Relaxed crystal structures

CoPS (Pbca), relaxed in r2SCAN:
{"group": "Pbca", "cell": {"a": 5.403, "b": 5.46, "c": 10.82}, "sites": [["Co", "8c", 0.0052, 0.1844, 0.1257], ["P", "8c", 0.1204, 0.6863, 0.5685], ["S", "8c", 0.1156, 0.0767, 0.3234]]}

RhAsSe (Pbca), relaxed in r2SCAN:
{"group": "Pbca", "cell": {"a": 5.982, "b": 6.047, "c": 11.981}, "sites": [["Rh", "8c", 0.0072, 0.1806, 0.1248], ["As", "8c", 0.1241, 0.6869, 0.5673], ["Se", "8c", 0.1183, 0.0713, 0.3223]]}

CoPTe (Pbca), relaxed in r2SCAN:
{"group": "Pbca", "cell": {"a": 5.825, "b": 5.945, "c": 11.672}, "sites": [["Co", "8c", 0.0201, 0.1729, 0.1142], ["P", "8c", 0.1345, 0.673, 0.561], ["Te", "8c", 0.1183, 0.0629, 0.3246]]}

RhPSe (Pbca), relaxed in r2SCAN:
{"group": "Pbca", "cell": {"a": 5.83, "b": 5.899, "c": 11.741}, "sites": [["Rh", "8c", 0.0167, 0.1825, 0.1185], ["P", "8c", 0.119, 0.684, 0.5669], ["Se", "8c", 0.1148, 0.0809, 0.3256]]}

FeSe2 (Pbca), relaxed in r2SCAN:
{"group": "Pbca", "cell": {"a": 5.764, "b": 5.859, "c": 11.541}, "sites": [["Fe", "8c", -0.0002, 0.1716, 0.1275], ["Se", "8c", 0.1294, 0.6912, 0.567], ["Se", "8c", 0.1238, 0.0517, 0.3173]]}
